Relaxed surfaces of CsLi11O24Nb12 (P-3)

Miller indices refer to the conventional cell with roughly a = 5.0 Å, c = 23.1 Å. A slab's termination, or an adsorbate's site, needn't be the most stable one. Unless it was free, the lattice is the bulk crystal's, which may come from another functional.

A (2-1-12) slab (5 Cs, 55 Li, 60 Nb and 120 O atoms), relaxed in r2SCAN with the first 156 atoms held:
240
Lattice="8.7408 0 0 0 23.6927 0 0 0 32.8848" pbc="T T F"
Li 0 2.941 12.621
Li 2.914 2.94 12.621
Li 5.827 2.948 12.623
Nb 0 18.639 12.6
Nb 2.914 18.639 12.6
Nb 5.827 18.639 12.6
Nb 1.457 0.217 12.889
Nb 4.37 0.217 12.888
Nb 7.284 0.217 12.888
Li 1.457 15.916 12.868
Li 4.37 15.915 12.867
Li 7.284 15.908 12.866
Nb 0.012 13.187 13.139
Nb 2.912 13.191 13.121
Nb 5.816 13.186 13.141
O 0 22.44 13.429
O 2.914 22.44 13.429
O 5.827 22.44 13.429
Li 5.827 7.574 13.632
O 7.278 11.735 13.646
O 1.456 4.018 13.722
O 4.374 4.019 13.715
O 7.28 4.019 13.715
O 1.487 11.727 13.687
O 4.347 11.724 13.697
O 0 1.328 13.991
O 2.914 1.328 13.991
O 5.827 1.328 13.992
Cs 0 9.159 13.977
O 0 16.99 13.963
O 2.914 16.991 13.962
O 5.827 16.99 13.963
Li 1.457 21.005 13.977
Li 4.37 21.005 13.977
Li 7.284 21.006 13.977
O 1.46 14.299 14.239
O 4.366 14.299 14.239
O 7.284 14.301 14.233
O 1.463 6.583 14.308
O 4.394 6.594 14.258
O 7.254 6.592 14.268
Li 2.914 10.744 14.323
O 0 19.571 14.525
O 2.914 19.571 14.525
O 5.827 19.571 14.525
Nb 2.924 5.132 14.813
Nb 5.829 5.128 14.833
Nb 8.729 5.132 14.815
Li 1.457 2.41 15.088
Li 4.37 2.403 15.087
Li 7.284 2.402 15.087
Nb 1.457 18.102 15.066
Nb 4.37 18.102 15.066
Nb 7.284 18.102 15.066
Li 0 15.378 15.333
Li 2.914 15.371 15.331
Li 5.827 15.379 15.333
Nb 0 23.372 15.354
Nb 2.914 23.372 15.354
Nb 5.827 23.372 15.354
Nb 1.446 12.649 15.607
Nb 4.383 12.649 15.604
Nb 7.283 12.653 15.586
O 1.457 21.903 15.894
O 4.37 21.903 15.894
O 7.284 21.903 15.894
Li 1.457 7.037 16.097
O 2.908 11.198 16.111
O 0.004 3.482 16.181
O 2.91 3.482 16.18
O 5.827 3.48 16.187
O 5.857 11.189 16.152
O 8.717 11.187 16.162
Cs 4.37 8.622 16.442
O 1.457 16.453 16.428
O 4.371 16.453 16.428
O 7.284 16.453 16.428
Li 0 20.468 16.442
Li 2.914 20.468 16.442
Li 5.827 20.468 16.442
O 1.457 0.79 16.457
O 4.37 0.79 16.457
O 7.284 0.79 16.457
O 0.024 6.056 16.723
O 2.884 6.054 16.733
O 2.914 13.763 16.698
O 5.831 13.762 16.705
O 8.737 13.762 16.704
O 5.833 6.045 16.773
Li 7.284 10.206 16.788
O 1.457 19.033 16.991
O 4.37 19.033 16.991
O 7.284 19.033 16.99
Nb 1.458 4.59 17.299
Nb 4.358 4.594 17.281
Nb 7.295 4.595 17.278
Nb 0 17.564 17.531
Nb 2.914 17.564 17.531
Nb 5.827 17.564 17.531
Li 0 1.866 17.552
Li 2.914 1.865 17.552
Li 5.827 1.873 17.554
Li 1.457 14.841 17.798
Li 4.37 14.84 17.798
Li 7.284 14.833 17.797
Nb 1.457 22.835 17.819
Nb 4.37 22.835 17.819
Nb 7.284 22.835 17.819
Nb 0.012 12.112 18.07
Nb 2.912 12.116 18.051
Nb 5.816 12.111 18.072
O 0 21.365 18.36
O 2.914 21.365 18.36
O 5.827 21.365 18.36
O 4.374 2.944 18.646
O 7.28 2.944 18.646
Li 5.827 6.499 18.562
O 4.347 10.649 18.627
O 1.487 10.652 18.617
O 7.278 10.66 18.577
O 1.456 2.943 18.652
O 0 0.253 18.922
O 2.914 0.253 18.922
O 5.827 0.253 18.923
Cs 0 8.084 18.908
O 0 15.916 18.893
O 2.914 15.916 18.893
O 5.827 15.916 18.894
Li 1.457 19.931 18.908
Li 4.37 19.931 18.908
Li 7.284 19.931 18.908
O 1.463 5.508 19.239
O 4.394 5.519 19.188
O 7.254 5.517 19.198
O 1.46 13.224 19.17
O 4.366 13.224 19.169
O 7.284 13.226 19.163
Li 2.914 9.669 19.253
O 0 18.496 19.456
O 2.914 18.496 19.456
O 5.827 18.496 19.456
Nb 2.924 4.057 19.744
Nb 8.729 4.057 19.746
Nb 5.829 4.053 19.764
Li 1.457 1.335 20.019
Li 4.37 1.328 20.017
Li 7.284 1.327 20.017
Nb 1.457 17.027 19.996
Nb 4.37 17.027 19.996
Nb 7.284 17.027 19.996
Li 0 14.303 20.263
Li 2.914 14.296 20.262
Li 5.827 14.304 20.264
Nb 0 22.297 20.284
Nb 2.914 22.297 20.284
Nb 5.827 22.297 20.285
Nb 5.813 14.437 8.318
Nb 2.896 14.514 8.302
Nb 8.719 14.456 8.317
O 1.471 13.038 8.643
O 4.299 13.009 8.654
O 7.271 13.058 8.665
Li 2.831 11.916 9.125
O 1.432 15.536 9.393
O 4.369 15.527 9.388
O 7.264 15.52 9.37
Nb 0 0.69 10.508
Nb 2.914 0.69 10.508
Nb 5.827 0.69 10.509
Li 0.001 16.53 10.596
Li 2.91 16.524 10.604
Li 5.821 16.526 10.592
Nb 1.43 13.791 10.671
Nb 4.373 13.784 10.666
Nb 7.275 13.79 10.66
O 1.457 22.94 10.982
O 4.37 22.94 10.982
O 7.284 22.94 10.982
O 2.899 12.34 11.087
O 5.841 12.309 11.192
O 8.719 12.347 11.192
Cs 4.186 9.865 11.298
O 1.457 1.851 11.499
O 4.37 1.852 11.498
O 7.284 1.852 11.499
O 1.457 17.523 11.608
O 4.369 17.522 11.607
O 7.283 17.522 11.606
Li 7.325 11.269 11.742
Li 0 21.431 11.66
Li 2.914 21.432 11.66
Li 5.827 21.431 11.66
O 2.908 14.845 11.789
O 5.819 14.843 11.801
O 8.732 14.852 11.805
O 1.457 20.077 12.159
O 4.371 20.077 12.159
O 7.284 20.077 12.159
O 1.457 20.859 20.726
O 4.37 20.859 20.726
O 7.284 20.859 20.726
O 0.008 2.392 21.079
O 2.922 2.4 21.083
O 5.833 2.398 21.096
Li 1.416 5.975 21.143
Li 0 19.505 21.225
Li 2.914 19.505 21.225
Li 5.827 19.504 21.225
O 1.458 23.414 21.279
O 4.372 23.414 21.278
O 7.284 23.413 21.277
O 1.457 15.392 21.386
O 4.371 15.391 21.386
O 7.284 15.392 21.386
Cs 4.555 7.379 21.587
O 0.022 4.896 21.693
O 2.9 4.935 21.693
O 5.842 4.903 21.797
O 1.457 17.996 21.903
O 4.37 17.996 21.903
O 7.284 17.996 21.902
Nb 1.466 3.454 22.225
Nb 4.368 3.46 22.218
Nb 7.311 3.453 22.214
Li 2.92 0.718 22.293
Li 5.831 0.719 22.28
Li 8.74 0.714 22.289
Nb 0 16.553 22.377
Nb 2.914 16.553 22.376
Nb 5.827 16.553 22.377
O 1.477 1.723 23.515
O 4.372 1.717 23.497
O 7.308 1.707 23.491
Li 5.909 5.328 23.759
O 1.47 4.185 24.22
O 4.442 4.235 24.231
O 7.27 4.205 24.242
Nb 5.845 2.729 24.582
Nb 0.022 2.787 24.568
Nb 2.928 2.806 24.567

A (2-1-12) slab (5 Cs, 55 Li, 60 Nb and 120 O atoms), relaxed in r2SCAN:
240
Lattice="8.7408 0 0 0 23.6927 0 0 0 28.4639" pbc="T T F"
Nb 2.892 1.791 8.365
Nb 5.806 1.791 8.366
Nb 8.72 1.792 8.366
Nb 1.504 14.799 8.486
Nb 4.434 14.806 8.48
Nb 7.334 14.86 8.458
Cs 4.395 10.68 8.599
Li 5.859 17.649 8.564
Li 0.027 17.654 8.564
Li 2.945 17.66 8.562
Li 1.343 8.991 8.711
O 1.436 0.34 8.824
O 4.35 0.34 8.824
O 7.263 0.34 8.824
O 0.025 13.38 8.895
O 2.968 13.406 8.896
O 5.921 13.356 8.875
O 2.855 5.783 9.234
O 5.762 5.834 9.22
O 8.691 5.764 9.245
O 1.482 18.636 9.333
O 4.395 18.636 9.333
O 7.308 18.637 9.336
O 1.436 2.911 9.373
O 4.35 2.914 9.371
O 7.26 2.913 9.372
Li 7.363 12.334 9.497
O 0.059 15.975 9.541
O 2.965 15.959 9.505
O 5.869 15.975 9.549
Li 0 22.581 9.454
Li 2.913 22.581 9.455
Li 5.827 22.581 9.454
O 8.736 8.232 9.603
O 2.776 8.274 9.58
O 5.764 8.315 9.731
O 1.472 21.205 9.928
O 4.385 21.205 9.928
O 7.299 21.205 9.929
Nb 1.401 6.808 10.149
Nb 4.296 6.879 10.09
Nb 7.238 6.867 10.084
Li 2.891 4.184 10.221
Li 5.788 4.223 10.206
Li 8.699 4.173 10.233
Nb 0.019 19.772 10.351
Nb 2.933 19.771 10.351
Nb 5.847 19.771 10.351
Nb 1.437 1.302 10.746
Nb 4.351 1.302 10.746
Nb 7.263 1.302 10.746
Li 1.48 17.013 10.714
Li 4.412 17.01 10.712
Li 7.313 17.005 10.716
Nb 0.067 14.27 10.887
Nb 2.967 14.273 10.875
Nb 5.867 14.26 10.884
O 2.896 23.538 11.286
O 5.809 23.537 11.286
O 8.723 23.538 11.285
O 1.538 12.823 11.425
O 4.401 12.81 11.415
O 7.336 12.833 11.353
O 1.404 5.17 11.55
O 4.328 5.198 11.52
O 7.212 5.195 11.52
Li 5.762 8.757 11.474
Cs 0.037 10.234 11.64
O 0.02 18.122 11.699
O 2.934 18.121 11.696
O 5.848 18.122 11.699
O 2.894 2.393 11.842
O 5.806 2.391 11.844
O 8.718 2.394 11.841
Li 1.459 22.08 11.777
Li 4.372 22.08 11.777
Li 7.286 22.081 11.777
Li 2.979 11.78 11.995
O 1.511 15.378 12.007
O 4.423 15.372 12.004
O 7.334 15.371 11.992
O 1.405 7.696 12.127
O 4.334 7.715 12.062
O 7.202 7.719 12.069
O 0.018 20.649 12.284
O 2.931 20.649 12.284
O 5.844 20.649 12.284
Nb 2.877 6.268 12.623
Nb 5.774 6.272 12.644
Nb 8.666 6.265 12.624
Li 1.42 3.582 12.828
Li 4.337 3.579 12.815
Li 7.24 3.576 12.815
Nb 1.476 19.191 12.816
Nb 4.389 19.191 12.815
Nb 7.303 19.191 12.816
Nb 2.895 0.761 13.204
Nb 5.808 0.76 13.204
Nb 8.722 0.761 13.204
Li 0.038 16.4 13.16
Li 2.95 16.391 13.156
Li 5.86 16.398 13.158
Nb 7.337 13.701 13.34
Nb 1.499 13.698 13.366
Nb 4.437 13.691 13.359
O 1.439 22.976 13.724
O 4.353 22.976 13.724
O 7.267 22.976 13.724
O 2.96 12.246 13.835
Li 1.391 8.157 13.928
O 0.03 12.243 13.904
O 5.915 12.233 13.893
O 2.86 4.596 13.994
O 5.772 4.598 13.994
O 8.692 4.591 13.991
Cs 4.37 9.697 14.232
O 1.478 17.532 14.155
O 4.391 17.532 14.154
O 7.305 17.531 14.154
Li 0 21.543 14.232
Li 2.914 21.543 14.232
Li 5.827 21.543 14.232
O 1.436 1.862 14.31
O 4.35 1.861 14.31
O 7.263 1.861 14.309
Li 7.35 11.236 14.536
O 0.049 14.802 14.473
O 2.969 14.795 14.47
O 5.881 14.797 14.47
O 5.781 7.148 14.629
O 2.826 7.16 14.571
O 8.711 7.15 14.559
O 1.474 20.11 14.74
O 4.388 20.11 14.74
O 7.301 20.11 14.74
Nb 1.404 5.692 15.124
Nb 4.304 5.702 15.105
Nb 7.241 5.695 15.098
Li 2.881 2.995 15.306
Li 5.791 3.002 15.308
Li 8.702 2.993 15.304
Nb 0.019 18.632 15.26
Nb 2.933 18.633 15.259
Nb 5.846 18.632 15.26
Nb 1.438 0.202 15.648
Nb 4.352 0.202 15.648
Nb 7.265 0.202 15.648
Li 1.5 15.817 15.649
Li 4.404 15.814 15.648
Li 7.321 15.811 15.636
Nb 0.075 13.128 15.84
Nb 2.967 13.121 15.82
Nb 5.864 13.125 15.841
O 2.896 22.437 16.18
O 5.81 22.437 16.18
O 8.723 22.437 16.18
O 7.336 11.697 16.336
O 1.539 11.674 16.395
O 4.406 11.678 16.402
O 1.407 4.023 16.472
O 4.318 4.022 16.46
O 7.23 4.015 16.457
Li 5.762 7.613 16.469
O 0.022 16.999 16.623
O 2.935 17.002 16.62
O 5.847 17 16.622
Li 1.455 21.005 16.687
Li 4.368 21.005 16.687
Li 7.282 21.005 16.687
O 2.893 1.271 16.765
O 5.806 1.273 16.767
O 8.721 1.272 16.765
Cs 8.704 9.159 16.824
O 1.529 14.198 16.944
O 4.413 14.195 16.944
O 7.337 14.223 16.914
O 4.34 6.583 17.049
O 7.202 6.57 17.039
Li 2.979 10.636 16.99
O 1.405 6.56 17.111
O 0.018 19.548 17.178
O 2.932 19.549 17.178
O 5.845 19.548 17.178
Nb 2.874 5.133 17.58
Nb 5.773 5.12 17.589
Nb 8.674 5.124 17.577
Li 1.428 2.388 17.748
Li 7.261 2.38 17.75
Nb 1.477 18.091 17.718
Nb 4.39 18.091 17.717
Nb 7.304 18.091 17.718
Li 4.329 2.383 17.752
Nb 2.894 23.315 18.113
Nb 5.808 23.314 18.113
Nb 8.722 23.314 18.113
Li 0.042 15.22 18.231
Li 5.85 15.209 18.243
Nb 7.34 12.585 18.315
Li 2.953 15.171 18.258
Nb 1.502 12.526 18.38
Nb 4.445 12.514 18.374
O 1.442 21.88 18.535
O 4.356 21.881 18.536
O 7.269 21.881 18.536
O 2.976 11.078 18.733
O 2.871 3.418 18.915
O 8.682 3.418 18.923
O 5.965 11.119 18.884
O 0.005 11.161 18.861
O 5.776 3.434 18.959
Li 1.378 7.059 18.967
Li 0 20.505 19.009
Li 2.914 20.505 19.009
Li 5.828 20.505 19.009
O 1.433 0.756 19.128
O 4.346 0.758 19.131
O 7.259 0.758 19.131
O 1.481 16.48 19.092
O 4.391 16.479 19.093
O 7.305 16.483 19.091
O 0.05 13.629 19.219
O 2.979 13.559 19.244
O 5.886 13.61 19.23
O 2.82 6.037 19.588
O 5.773 5.987 19.568
O 8.716 6.013 19.569
O 1.477 19.053 19.64
O 4.391 19.053 19.64
O 7.305 19.053 19.64
Li 7.398 10.402 19.753
Li 2.882 1.744 19.9
Li 5.796 1.733 19.902
Li 8.713 1.74 19.9
Cs 4.346 8.713 19.865
Nb 1.407 4.533 20.006
Nb 4.306 4.587 19.984
Nb 7.237 4.594 19.978
Nb 0.021 17.602 20.098
Nb 2.935 17.602 20.098
Nb 5.848 17.602 20.098
